Relaxed structures: Fd-3m SrPd2(110) on F-43m GaP(110)

1 cell of SrPd2(110) on 2 of GaP(110), with [1-10] along [001]; the film is strained by −1.9% and −1.9% in the plane and +2.1% along its normal. The learned potential PET-MAD placed the film on the substrate, for up to three pairs of terminations. DFT then relaxed up to 6 Å on each side of the interface, with the rest of the substrate held and the rest of the film rigid, and the same atoms of each slab alone.

The interface (20 Ga, 20 P, 20 Pd and 10 Sr atoms), relaxed in r2SCAN+rVV10:
70
Lattice="0 5.4344 0 -7.6854 0 0 0 0 46.08" pbc="T T F"
P -3.849 1.202 7.053
P -0.006 1.202 7.053
Ga -5.77 2.338 7.652
Ga -1.927 2.338 7.652
Ga -3.843 0.001 9.102
Ga -0.001 0.001 9.102
P -5.766 4.078 9.188
P -1.924 4.078 9.188
P -3.843 1.336 11.079
P -0.001 1.336 11.079
Ga -5.763 2.704 11.116
Ga -1.92 2.704 11.116
Ga -3.843 0 13.015
Ga 0 0 13.015
P -5.764 4.076 13.015
P -1.921 4.076 13.015
P -3.843 1.359 14.936
P 0 1.359 14.936
Ga -5.764 2.717 14.936
Ga -1.921 2.717 14.936
Ga -3.843 0 16.858
Ga 0 0 16.858
P -5.764 4.076 16.858
P -1.921 4.076 16.858
P -3.843 1.359 18.779
P 0 1.359 18.779
Ga -5.764 2.717 18.779
Ga -1.921 2.717 18.779
Ga -0.008 0.016 20.707
P -1.894 4.042 20.734
P -5.771 4.091 20.69
Ga -3.813 5.397 20.67
P -3.83 1.344 22.546
Ga -5.702 2.724 22.594
P -7.646 1.358 22.679
Ga -1.935 2.719 22.716
Ga -7.565 5.056 24.248
Ga -4.05 0.203 24.564
P -2.108 4.129 24.647
P -5.622 3.799 24.68
Pd -5.018 1.861 26.197
Pd -0.683 4.387 26.459
Sr -1.692 1.662 26.916
Sr -3.856 4.377 27.451
Pd -6.582 0.342 27.829
Pd -6.638 3.058 27.931
Pd -4.553 1.684 28.993
Pd -0.944 4.462 29.12
Sr -0.021 1.713 30.375
Pd -2.807 0.354 30.498
Pd -2.806 3.077 30.476
Sr -5.636 4.433 30.476
Pd -4.722 1.716 31.87
Pd -0.88 4.434 31.869
Pd -6.644 0.358 33.285
Sr -1.824 1.719 33.286
Pd -6.643 3.076 33.284
Sr -3.78 4.434 33.285
Pd -4.689 1.716 34.673
Pd -0.911 4.434 34.673
Sr -7.634 1.717 36.041
Sr -5.656 4.434 36.041
Pd -2.8 0.361 36.131
Pd -2.8 3.077 36.131
Pd -4.599 1.717 37.592
Pd -0.997 4.435 37.585
Pd -6.643 0.36 38.677
Pd -6.641 3.076 38.677
Sr -1.55 1.721 39.077
Sr -4.052 4.439 39.077

The strained slab of Fd-3m SrPd2(110) alone (20 Pd and 10 Sr atoms), relaxed in r2SCAN+rVV10:
30
Lattice="0 5.4344 0 -7.6854 0 0 0 0 25.92" pbc="T T F"
Pd -4.716 1.704 6.627
Pd -0.84 4.421 6.626
Sr -1.666 1.704 7.541
Sr -3.89 4.421 7.544
Pd -6.621 0.346 8.019
Pd -6.621 3.063 8.019
Pd -4.623 1.705 9.293
Pd -0.934 4.422 9.293
Sr -7.631 1.704 10.637
Sr -5.611 4.422 10.637
Pd -2.778 0.346 10.688
Pd -2.778 3.063 10.688
Pd -4.699 1.704 12.071
Pd -0.857 4.422 12.07
Pd -6.62 0.346 13.486
Sr -1.801 1.706 13.488
Pd -6.619 3.064 13.485
Sr -3.756 4.422 13.487
Pd -4.666 1.704 14.874
Pd -0.888 4.422 14.874
Sr -7.611 1.705 16.242
Sr -5.633 4.422 16.242
Pd -2.777 0.348 16.332
Pd -2.777 3.065 16.332
Pd -4.575 1.705 17.794
Pd -0.973 4.423 17.787
Pd -6.62 0.348 18.878
Pd -6.618 3.064 18.878
Sr -1.527 1.709 19.279
Sr -4.029 4.427 19.278

The interface (20 Ga, 20 P, 20 Pd and 10 Sr atoms), relaxed in r2SCAN+rVV10:
70
Lattice="0 5.4344 0 -7.6854 0 0 0 0 46.08" pbc="T T F"
P -3.849 1.202 6.87
P -0.006 1.202 6.87
Ga -5.77 2.338 7.47
Ga -1.927 2.338 7.47
Ga -3.843 0.001 8.919
Ga -0.001 0.001 8.919
P -5.766 4.078 9.005
P -1.924 4.078 9.005
P -3.843 1.336 10.896
P -0.001 1.336 10.896
Ga -5.763 2.704 10.934
Ga -1.92 2.704 10.934
Ga -3.843 0 12.832
Ga 0 0 12.832
P -5.764 4.076 12.832
P -1.921 4.076 12.832
P -3.843 1.359 14.754
P 0 1.359 14.754
Ga -5.764 2.717 14.754
Ga -1.921 2.717 14.754
Ga -3.843 0 16.675
Ga 0 0 16.675
P -5.764 4.076 16.675
P -1.921 4.076 16.675
P -3.843 1.359 18.596
P 0 1.359 18.596
Ga -5.764 2.717 18.596
Ga -1.921 2.717 18.596
P -5.737 4.05 20.532
P -1.945 4.083 20.517
Ga -7.666 5.383 20.467
Ga -3.857 0.025 20.557
P -7.676 1.385 22.306
Ga -1.954 2.66 22.392
Ga -5.749 2.743 22.499
P -3.85 1.295 22.578
Ga -0.097 0.015 24.151
P -1.829 3.819 24.427
P -5.841 4.106 24.464
Ga -3.725 5.184 24.494
Pd -1.015 1.827 25.547
Sr -5.641 1.728 26.3
Pd -2.976 3.342 26.715
Pd -3.008 0.563 26.805
Sr -0.087 4.414 26.986
Pd -1.083 1.782 28.291
Pd -4.865 4.528 28.279
Sr -4.048 1.818 29.547
Pd -6.843 0.44 29.628
Pd -6.824 3.146 29.657
Sr -2.064 4.519 29.686
Pd -1.091 1.808 31.049
Pd -4.94 4.533 31.072
Pd -3.004 0.446 32.448
Pd -3.003 3.163 32.447
Sr -0.14 4.521 32.449
Sr -5.87 1.806 32.45
Pd -1.083 1.804 33.861
Pd -4.925 4.521 33.862
Pd -6.835 0.444 35.275
Sr -4.017 1.805 35.265
Pd -6.834 3.167 35.276
Sr -2.012 4.523 35.25
Pd -1.03 1.804 36.613
Pd -5.02 4.523 36.734
Pd -3.025 0.436 37.897
Pd -3.025 3.176 37.898
Sr -0.327 4.524 38.3
Sr -5.631 1.808 38.368
Pd -1.051 1.806 39.258

The strained slab of Fd-3m SrPd2(110) alone (20 Pd and 10 Sr atoms), relaxed in r2SCAN+rVV10:
30
Lattice="0 5.4344 0 -7.6854 0 0 0 0 26.88" pbc="T T F"
Pd -1.009 1.784 6.629
Sr -5.627 1.784 7.496
Sr -0.293 4.501 7.635
Pd -3.009 0.416 7.986
Pd -3.007 3.151 7.987
Pd -5.028 4.499 9.158
Pd -1.022 1.781 9.271
Pd -6.844 0.42 10.612
Sr -4.023 1.78 10.605
Pd -6.843 3.14 10.611
Sr -2.026 4.497 10.635
Pd -1.085 1.779 12.036
Pd -4.935 4.497 12.026
Pd -3.007 0.42 13.427
Sr -5.873 1.781 13.429
Pd -3.006 3.138 13.426
Sr -0.143 4.496 13.428
Pd -1.086 1.779 14.84
Pd -4.928 4.496 14.841
Sr -4.02 1.78 16.244
Sr -2.015 4.497 16.229
Pd -6.838 0.419 16.254
Pd -6.838 3.141 16.255
Pd -1.034 1.778 17.591
Pd -5.024 4.498 17.713
Pd -3.028 0.411 18.875
Pd -3.029 3.15 18.877
Sr -5.635 1.783 19.347
Sr -0.331 4.498 19.279
Pd -1.054 1.78 20.237

The interface (20 Ga, 20 P, 20 Pd and 10 Sr atoms), relaxed in r2SCAN+rVV10:
70
Lattice="0 5.4344 0 -7.6854 0 0 0 0 46.08" pbc="T T F"
P -3.849 1.202 6.998
P -0.006 1.202 6.998
Ga -5.77 2.338 7.598
Ga -1.927 2.338 7.598
Ga -3.843 0.001 9.047
Ga -0.001 0.001 9.047
P -5.766 4.078 9.133
P -1.924 4.078 9.133
P -3.843 1.336 11.024
P -0.001 1.336 11.024
Ga -5.763 2.704 11.062
Ga -1.92 2.704 11.062
Ga -3.843 0 12.96
Ga 0 0 12.96
P -5.764 4.076 12.96
P -1.921 4.076 12.96
P -3.843 1.359 14.882
P 0 1.359 14.882
Ga -5.764 2.717 14.882
Ga -1.921 2.717 14.882
Ga -3.843 0 16.803
Ga 0 0 16.803
P -5.764 4.076 16.803
P -1.921 4.076 16.803
P -3.843 1.359 18.725
P 0 1.359 18.725
Ga -5.764 2.717 18.725
Ga -1.921 2.717 18.725
P -5.75 4.074 20.64
P -1.925 4.092 20.65
Ga -3.846 0.018 20.652
Ga -7.673 5.427 20.653
Ga -1.886 2.702 22.544
P -7.672 1.357 22.571
P -3.829 1.375 22.603
Ga -5.788 2.761 22.588
Ga -3.633 5.069 24.188
P -5.72 4.109 24.512
P -1.707 3.904 24.598
Ga -0.118 0.368 24.711
Sr -5.027 1.454 26.27
Pd -2.164 2.571 26.493
Pd -2.293 5.391 26.452
Sr -7.22 3.868 26.934
Pd -4.113 3.984 28.013
Pd -0.416 1.159 28.066
Sr -3.318 1.219 29.4
Pd -6.086 2.554 29.392
Pd -6.102 5.298 29.414
Sr -1.377 3.933 29.545
Pd -0.352 1.227 30.832
Pd -4.215 3.934 30.847
Sr -5.139 1.225 32.248
Pd -2.272 2.583 32.246
Sr -7.094 3.941 32.247
Pd -2.273 5.299 32.246
Pd -0.352 1.224 33.659
Pd -4.194 3.941 33.66
Sr -3.291 1.224 35.077
Pd -6.115 2.583 35.052
Sr -1.262 3.942 35.076
Pd -6.116 5.301 35.053
Pd -0.288 1.223 36.425
Pd -4.255 3.941 36.425
Pd -2.274 2.582 37.681
Pd -2.272 5.3 37.681
Sr -4.982 1.225 38.222
Sr -7.251 3.941 38.219
Pd -0.387 1.223 39.088
Pd -4.158 3.942 39.09

The strained slab of Fd-3m SrPd2(110) alone (20 Pd and 10 Sr atoms), relaxed in r2SCAN+rVV10:
30
Lattice="0 5.4344 0 -7.6854 0 0 0 0 25.92" pbc="T T F"
Sr -4.846 1.272 6.665
Sr -7.314 3.989 6.663
Pd -2.236 2.63 7.052
Pd -2.237 5.347 7.052
Pd -0.184 1.271 8.137
Pd -4.288 3.988 8.139
Pd -6.08 2.629 9.59
Pd -6.08 5.346 9.59
Sr -3.226 1.27 9.671
Sr -1.248 3.987 9.67
Pd -0.306 1.27 11.02
Pd -4.168 3.988 11.021
Sr -5.103 1.272 12.437
Pd -2.236 2.629 12.434
Sr -7.058 3.987 12.436
Pd -2.237 5.346 12.435
Pd -0.316 1.27 13.848
Pd -4.158 3.987 13.849
Pd -6.08 2.629 15.241
Pd -6.08 5.347 15.241
Sr -3.255 1.27 15.265
Sr -1.226 3.988 15.264
Pd -0.252 1.27 16.613
Pd -4.219 3.988 16.613
Pd -2.238 2.628 17.869
Pd -2.236 5.346 17.869
Sr -4.946 1.271 18.41
Sr -7.215 3.987 18.407
Pd -0.351 1.269 19.277
Pd -4.122 3.988 19.278
